Relaxed structures from a DFT study of EtSH adsorbed on bare Al(111)

They can include metastable forms and reference structures, such as a clean host or a free molecule. Learned potentials proposed many of the starting structures, and made any amorphous part.

The free adsorbate (C2H6S), relaxed in r2SCAN+rVV10:
9
C2H6S
C -0.891 -0.336 0.147
C 0.236 0.572 -0.306
S 1.789 0.337 0.617
H -1.804 -0.12 -0.414
H -0.637 -1.384 -0.015
H -1.097 -0.202 1.209
H 0.437 0.458 -1.372
H -0.015 1.62 -0.136
H 1.981 -0.946 0.271

A slab (Al64C2H6S), relaxed in r2SCAN+rVV10 with the first 32 atoms held:
73
Lattice="11.281 0 0 -5.6405 9.7697 0 0 0 28" pbc="T T F"
Al 0 1.628 5
Al 2.82 1.628 5
Al 5.641 1.628 5
Al 8.461 1.628 5
Al -1.41 4.071 5
Al 1.41 4.071 5
Al 4.23 4.071 5
Al 7.051 4.071 5
Al -2.82 6.513 5
Al 0 6.513 5
Al 2.82 6.513 5
Al 5.641 6.513 5
Al -4.23 8.956 5
Al -1.41 8.956 5
Al 1.41 8.956 5
Al 4.23 8.956 5
Al 1.41 0.814 7.303
Al 4.23 0.814 7.303
Al 7.051 0.814 7.303
Al 9.871 0.814 7.303
Al 0 3.257 7.303
Al 2.82 3.257 7.303
Al 5.641 3.257 7.303
Al 8.461 3.257 7.303
Al -1.41 5.699 7.303
Al 1.41 5.699 7.303
Al 4.23 5.699 7.303
Al 7.051 5.699 7.303
Al -2.82 8.141 7.303
Al 0 8.141 7.303
Al 2.82 8.141 7.303
Al 5.641 8.141 7.303
Al 2.805 0.013 9.623
Al 5.639 0.001 9.619
Al 11.274 0.009 9.623
Al -1.411 2.448 9.613
Al 1.404 2.447 9.635
Al 4.211 2.45 9.625
Al 7.03 2.457 9.608
Al -0.002 4.887 9.62
Al 2.807 4.889 9.63
Al 5.623 4.893 9.624
Al 8.445 4.895 9.617
Al -1.43 7.337 9.613
Al 1.406 7.349 9.623
Al 4.225 7.327 9.624
Al 7.035 7.338 9.624
Al 2.8 9.763 9.612
Al 8.445 1.644 11.889
Al 5.618 1.652 11.926
Al -1.426 4.08 11.935
Al 7.03 4.086 11.947
Al -2.844 6.524 11.948
Al -0.025 6.52 11.908
Al 2.814 6.514 11.941
Al -1.44 8.964 11.923
Al 4.221 8.959 11.925
Al -0.015 1.637 11.963
Al 2.797 1.64 11.967
Al 1.395 4.078 11.971
Al 4.213 4.081 11.962
Al 5.628 6.52 11.96
Al -4.251 8.965 11.961
Al 1.397 8.976 12.101
S 1.178 8.876 14.698
H 1.517 7.571 14.752
H 3.532 9.368 14.808
H 7.947 1.815 14.865
C 2.694 9.544 15.488
C 8.148 1.251 15.779
H 9.06 1.653 16.222
H 2.849 8.97 16.402
H 7.322 1.419 16.471

A slab (Al64C2H6S), relaxed in r2SCAN+rVV10 with the first 32 atoms held:
73
Lattice="11.281 0 0 -5.6405 9.7697 0 0 0 28" pbc="T T F"
Al 0 1.628 5
Al 2.82 1.628 5
Al 5.641 1.628 5
Al 8.461 1.628 5
Al -1.41 4.071 5
Al 1.41 4.071 5
Al 4.23 4.071 5
Al 7.051 4.071 5
Al -2.82 6.513 5
Al 0 6.513 5
Al 2.82 6.513 5
Al 5.641 6.513 5
Al -4.23 8.956 5
Al -1.41 8.956 5
Al 1.41 8.956 5
Al 4.23 8.956 5
Al 1.41 0.814 7.303
Al 4.23 0.814 7.303
Al 7.051 0.814 7.303
Al 9.871 0.814 7.303
Al 0 3.257 7.303
Al 2.82 3.257 7.303
Al 5.641 3.257 7.303
Al 8.461 3.257 7.303
Al -1.41 5.699 7.303
Al 1.41 5.699 7.303
Al 4.23 5.699 7.303
Al 7.051 5.699 7.303
Al -2.82 8.141 7.303
Al 0 8.141 7.303
Al 2.82 8.141 7.303
Al 5.641 8.141 7.303
Al 2.8 0.008 9.62
Al 5.623 0.014 9.613
Al 8.456 0.003 9.619
Al 11.273 0.005 9.634
Al 1.398 2.449 9.627
Al 9.866 2.446 9.618
Al 4.213 2.451 9.624
Al 7.035 2.451 9.617
Al -0.006 4.908 9.621
Al 2.814 4.888 9.626
Al 5.625 4.895 9.624
Al 8.44 4.893 9.611
Al -1.411 7.329 9.618
Al 1.388 7.321 9.623
Al 4.221 7.337 9.627
Al 7.033 7.341 9.62
Al 8.444 1.636 11.933
Al -1.438 4.074 11.91
Al 1.402 4.075 11.945
Al 7.029 4.08 11.95
Al -2.841 6.52 11.912
Al 2.817 6.518 11.935
Al -1.428 8.972 11.915
Al 1.393 8.975 11.909
Al -0.012 1.634 11.962
Al 2.805 1.637 11.962
Al 5.621 1.641 11.952
Al 4.219 4.077 11.958
Al 5.628 6.523 11.961
Al -4.247 8.965 11.967
Al 4.22 8.963 11.969
Al -0.028 6.522 12.108
S 0.155 6.379 14.706
H 1.239 7.178 14.758
H -1.196 8.37 14.808
H -2.775 6.393 14.907
C -1.031 7.537 15.496
C -2.322 6.807 15.811
H -3.037 7.506 16.248
H -0.548 7.91 16.398
H -2.156 5.991 16.515

A slab (Al64C2H6S), relaxed in r2SCAN+rVV10 with the first 32 atoms held:
73
Lattice="11.281 0 0 -5.6405 9.7697 0 0 0 28" pbc="T T F"
Al 0 1.628 5
Al 2.82 1.628 5
Al 5.641 1.628 5
Al 8.461 1.628 5
Al -1.41 4.071 5
Al 1.41 4.071 5
Al 4.23 4.071 5
Al 7.051 4.071 5
Al -2.82 6.513 5
Al 0 6.513 5
Al 2.82 6.513 5
Al 5.641 6.513 5
Al -4.23 8.956 5
Al -1.41 8.956 5
Al 1.41 8.956 5
Al 4.23 8.956 5
Al 1.41 0.814 7.303
Al 4.23 0.814 7.303
Al 7.051 0.814 7.303
Al 9.871 0.814 7.303
Al 0 3.257 7.303
Al 2.82 3.257 7.303
Al 5.641 3.257 7.303
Al 8.461 3.257 7.303
Al -1.41 5.699 7.303
Al 1.41 5.699 7.303
Al 4.23 5.699 7.303
Al 7.051 5.699 7.303
Al -2.82 8.141 7.303
Al 0 8.141 7.303
Al 2.82 8.141 7.303
Al 5.641 8.141 7.303
Al 2.801 0.006 9.627
Al 5.62 0.015 9.614
Al 8.458 0.006 9.612
Al 11.275 0.005 9.631
Al 1.399 2.446 9.624
Al 4.217 2.449 9.624
Al 9.866 2.448 9.618
Al 7.035 2.452 9.619
Al -0.006 4.909 9.619
Al 2.817 4.885 9.619
Al 5.627 4.894 9.625
Al 8.44 4.894 9.616
Al -1.411 7.329 9.626
Al 1.388 7.323 9.611
Al 4.224 7.336 9.619
Al 7.035 7.341 9.624
Al 8.445 1.64 11.938
Al -1.433 4.084 11.919
Al 1.406 4.072 11.932
Al -2.856 6.524 11.92
Al 2.809 6.514 11.917
Al -1.433 8.976 11.933
Al 1.396 8.973 11.896
Al -0.013 1.636 11.957
Al 2.804 1.637 11.958
Al 5.622 1.641 11.958
Al 4.22 4.075 11.957
Al 7.028 4.08 11.956
Al 5.618 6.522 11.958
Al -4.253 8.968 11.971
Al 4.218 8.964 11.953
Al -0.005 6.528 12.108
S -0.175 6.379 14.708
H -1.401 6.943 14.73
H 0.695 8.62 14.816
H 2.688 7.071 14.893
C 0.729 7.768 15.499
C 2.153 7.347 15.804
H 2.688 8.181 16.261
H 0.181 8.018 16.407
H 2.18 6.499 16.49

A slab (Al64C2H6S), relaxed in r2SCAN+rVV10 with the first 32 atoms held:
73
Lattice="11.281 0 0 -5.6405 9.7697 0 0 0 28" pbc="T T F"
Al 0 1.628 5
Al 2.82 1.628 5
Al 5.641 1.628 5
Al 8.461 1.628 5
Al -1.41 4.071 5
Al 1.41 4.071 5
Al 4.23 4.071 5
Al 7.051 4.071 5
Al -2.82 6.513 5
Al 0 6.513 5
Al 2.82 6.513 5
Al 5.641 6.513 5
Al -4.23 8.956 5
Al -1.41 8.956 5
Al 1.41 8.956 5
Al 4.23 8.956 5
Al 1.41 0.814 7.303
Al 4.23 0.814 7.303
Al 7.051 0.814 7.303
Al 9.871 0.814 7.303
Al 0 3.257 7.303
Al 2.82 3.257 7.303
Al 5.641 3.257 7.303
Al 8.461 3.257 7.303
Al -1.41 5.699 7.303
Al 1.41 5.699 7.303
Al 4.23 5.699 7.303
Al 7.051 5.699 7.303
Al -2.82 8.141 7.303
Al 0 8.141 7.303
Al 2.82 8.141 7.303
Al 5.641 8.141 7.303
Al 2.802 0.006 9.623
Al 5.622 0.013 9.613
Al 8.458 0.003 9.619
Al 11.274 0.003 9.634
Al 1.398 2.442 9.619
Al 9.864 2.445 9.618
Al 4.213 2.451 9.624
Al 7.034 2.452 9.617
Al -0.007 4.905 9.613
Al 2.818 4.89 9.622
Al 5.625 4.896 9.624
Al 8.439 4.894 9.615
Al -1.411 7.327 9.621
Al 1.39 7.321 9.622
Al 4.22 7.337 9.63
Al 7.035 7.339 9.625
Al 8.446 1.64 11.937
Al -1.435 4.079 11.914
Al 1.402 4.074 11.91
Al -2.85 6.519 11.93
Al 2.817 6.52 11.945
Al -1.428 8.975 11.929
Al 1.396 8.979 11.904
Al -0.014 1.636 11.959
Al 2.803 1.639 11.959
Al 5.62 1.643 11.95
Al 4.217 4.079 11.961
Al 7.026 4.081 11.951
Al 5.623 6.523 11.961
Al -4.249 8.968 11.967
Al 4.219 8.966 11.968
Al -0.015 6.516 12.093
S -0.092 6.702 14.678
H 1.252 4.721 14.81
H 1.095 7.33 14.813
H -0.433 4.453 15.252
C 0.426 5.108 15.41
C 0.788 5.234 16.877
H 1.643 5.899 17.014
H 1.06 4.253 17.27
H -0.046 5.622 17.461

A slab (Al64C2H6S), relaxed in r2SCAN+rVV10 with the first 32 atoms held:
73
Lattice="11.281 0 0 -5.6405 9.7697 0 0 0 28" pbc="T T F"
Al 0 1.628 5
Al 2.82 1.628 5
Al 5.641 1.628 5
Al 8.461 1.628 5
Al -1.41 4.071 5
Al 1.41 4.071 5
Al 4.23 4.071 5
Al 7.051 4.071 5
Al -2.82 6.513 5
Al 0 6.513 5
Al 2.82 6.513 5
Al 5.641 6.513 5
Al -4.23 8.956 5
Al -1.41 8.956 5
Al 1.41 8.956 5
Al 4.23 8.956 5
Al 1.41 0.814 7.303
Al 4.23 0.814 7.303
Al 7.051 0.814 7.303
Al 9.871 0.814 7.303
Al 0 3.257 7.303
Al 2.82 3.257 7.303
Al 5.641 3.257 7.303
Al 8.461 3.257 7.303
Al -1.41 5.699 7.303
Al 1.41 5.699 7.303
Al 4.23 5.699 7.303
Al 7.051 5.699 7.303
Al -2.82 8.141 7.303
Al 0 8.141 7.303
Al 2.82 8.141 7.303
Al 5.641 8.141 7.303
Al 2.812 0.008 9.625
Al 5.626 0.014 9.627
Al 8.459 0.001 9.625
Al 1.405 2.444 9.617
Al 4.223 2.446 9.633
Al 7.032 2.449 9.624
Al 9.852 2.456 9.615
Al -0.016 4.894 9.619
Al 2.816 4.883 9.61
Al 5.631 4.888 9.626
Al 8.446 4.893 9.624
Al -1.423 7.336 9.625
Al 1.386 7.339 9.613
Al 4.227 7.348 9.613
Al 7.047 7.33 9.626
Al 5.618 9.762 9.618
Al -0.021 1.644 11.913
Al 8.435 1.654 11.923
Al 1.394 4.08 11.933
Al 2.798 6.518 11.886
Al 5.635 6.521 11.942
Al -4.232 8.958 11.936
Al 1.382 8.966 11.936
Al 2.808 1.637 11.96
Al 5.619 1.643 11.971
Al -1.428 4.085 11.955
Al 4.218 4.079 11.959
Al 7.034 4.085 11.961
Al -2.828 6.52 11.959
Al -0.019 6.524 11.958
Al -1.425 8.966 11.961
Al 4.214 8.957 12.094
S 4.316 9.121 14.671
H 8.853 0.113 14.823
H 2.728 7.331 14.818
H 4.378 6.832 15.184
C 3.62 7.59 15.392
C 3.336 7.723 16.874
H 2.585 8.492 17.063
H 2.952 6.776 17.258
H 4.237 7.981 17.43

The free adsorbate (C2H6S), relaxed in r2SCAN+rVV10:
9
C2H6S
C 0.1 1.064 0.272
C 0.274 -0.423 0.019
S -1.268 -1.073 -0.714
H 1.009 1.479 0.711
H -0.103 1.599 -0.657
H -0.726 1.251 0.959
H 1.098 -0.603 -0.671
H 0.474 -0.952 0.95
H -0.859 -2.342 -0.869

A slab (Al64C2H6S), relaxed in rev-vdW-DF2 with the first 32 atoms held:
73
Lattice="11.4311 0 0 -5.7155 9.8996 0 0 0 28.3724" pbc="T T F"
Al 0 1.65 5.066
Al 2.857 1.65 5.066
Al 5.716 1.65 5.066
Al 8.573 1.65 5.066
Al -1.429 4.125 5.066
Al 1.429 4.125 5.066
Al 4.286 4.125 5.066
Al 7.145 4.125 5.066
Al -2.857 6.6 5.066
Al 0 6.6 5.066
Al 2.857 6.6 5.066
Al 5.716 6.6 5.066
Al -4.286 9.075 5.066
Al -1.429 9.075 5.066
Al 1.429 9.075 5.066
Al 4.286 9.075 5.066
Al 1.429 0.825 7.4
Al 4.286 0.825 7.4
Al 7.145 0.825 7.4
Al 10.002 0.825 7.4
Al 0 3.3 7.4
Al 2.858 3.3 7.4
Al 5.716 3.3 7.4
Al 8.573 3.3 7.4
Al -1.429 5.775 7.4
Al 1.429 5.775 7.4
Al 4.286 5.775 7.4
Al 7.145 5.775 7.4
Al -2.857 8.249 7.4
Al 0 8.249 7.4
Al 2.858 8.249 7.4
Al 5.716 8.249 7.4
Al -1.407 2.47 9.744
Al 7.144 2.48 9.737
Al -2.853 4.949 9.746
Al -1.428 7.421 9.744
Al 1.446 7.436 9.749
Al 0.02 9.888 9.74
Al 2.858 9.88 9.732
Al 2.865 0.001 9.755
Al 1.445 2.467 9.769
Al 4.287 2.47 9.757
Al 0.02 4.938 9.753
Al 2.865 4.942 9.767
Al 5.718 4.947 9.755
Al -4.281 7.424 9.755
Al 4.304 7.409 9.758
Al -5.699 9.897 9.754
Al 8.59 1.644 12.05
Al 0.021 1.634 12.139
Al 2.875 1.636 12.144
Al 5.732 1.648 12.092
Al -1.409 4.112 12.112
Al 4.307 4.112 12.137
Al 7.161 4.118 12.115
Al -2.843 6.589 12.118
Al 0.011 6.583 12.071
Al 2.886 6.579 12.123
Al 5.738 6.585 12.136
Al -4.266 9.061 12.136
Al -1.412 9.06 12.095
Al 4.314 9.058 12.088
Al 1.451 4.107 12.152
Al 1.458 9.076 12.259
H 1.399 7.605 14.876
S 1.241 8.958 14.885
H 8.54 1.553 15.022
H 3.659 9.053 14.955
C 2.868 9.369 15.655
C 8.652 0.96 15.944
H 9.632 1.206 16.378
H 2.944 8.771 16.573
H 7.869 1.271 16.651

A slab (Al64C2H6S), relaxed in vdW-DF2 with the first 32 atoms held:
73
Lattice="11.5698 0 0 -5.7849 10.0198 0 0 0 28.7168" pbc="T T F"
Al 0 1.67 5.128
Al 2.892 1.67 5.128
Al 5.785 1.67 5.128
Al 8.678 1.67 5.128
Al -1.446 4.175 5.128
Al 1.446 4.175 5.128
Al 4.338 4.175 5.128
Al 7.231 4.175 5.128
Al -2.892 6.68 5.128
Al 0 6.68 5.128
Al 2.892 6.68 5.128
Al 5.785 6.68 5.128
Al -4.338 9.185 5.128
Al -1.446 9.185 5.128
Al 1.446 9.185 5.128
Al 4.338 9.185 5.128
Al 1.446 0.835 7.49
Al 4.338 0.835 7.49
Al 7.231 0.835 7.49
Al 10.124 0.835 7.49
Al 0 3.34 7.49
Al 2.892 3.34 7.49
Al 5.785 3.34 7.49
Al 8.678 3.34 7.49
Al -1.446 5.845 7.49
Al 1.446 5.845 7.49
Al 4.338 5.845 7.49
Al 7.231 5.845 7.49
Al -2.892 8.349 7.49
Al 0 8.349 7.49
Al 2.892 8.349 7.49
Al 5.785 8.349 7.49
Al 7.247 2.502 9.849
Al 0.023 10.004 9.847
Al 2.915 9.994 9.845
Al -1.409 2.494 9.861
Al 1.473 2.49 9.893
Al 4.352 2.495 9.876
Al -2.872 5.001 9.865
Al 0.032 4.989 9.874
Al 2.916 4.992 9.888
Al 5.804 5 9.877
Al -4.318 7.504 9.876
Al -1.43 7.501 9.861
Al 1.476 7.505 9.857
Al 4.373 7.491 9.879
Al -5.753 10.008 9.88
Al -2.875 10.012 9.877
Al 5.819 1.652 12.24
Al 8.714 1.652 12.197
Al 0.034 6.658 12.243
Al -1.412 9.163 12.248
Al 0.037 1.644 12.31
Al 2.928 1.646 12.309
Al 1.485 4.149 12.316
Al -1.409 4.154 12.274
Al 4.38 4.151 12.302
Al 7.269 4.156 12.267
Al -2.856 6.659 12.274
Al 2.94 6.652 12.286
Al 5.829 6.654 12.304
Al -4.299 9.16 12.303
Al 1.484 9.166 12.315
Al 4.385 9.156 12.259
H 3.684 9.807 15.334
H 8.048 1.886 15.38
H 1.888 7.829 15.543
S 1.368 9.077 15.583
C 2.931 9.96 16.11
C 8.418 1.432 16.303
H 9.334 1.955 16.589
H 3.277 9.501 17.035
H 7.673 1.59 17.086

The free adsorbate (C2H6S), relaxed in rev-vdW-DF2:
9
C2H6S
C -0.895 -0.336 0.148
C 0.237 0.572 -0.307
S 1.797 0.343 0.623
H -1.815 -0.115 -0.415
H -0.644 -1.393 -0.02
H -1.101 -0.204 1.218
H 0.44 0.455 -1.38
H -0.015 1.629 -0.137
H 1.998 -0.95 0.272

The free adsorbate (C2H6S), relaxed in vdW-DF2:
9
C2H6S
C -0.909 -0.339 0.149
C 0.233 0.576 -0.31
S 1.82 0.338 0.631
H -1.819 -0.119 -0.417
H -0.657 -1.389 -0.014
H -1.118 -0.202 1.21
H 0.438 0.454 -1.373
H -0.014 1.625 -0.139
H 2.026 -0.944 0.263
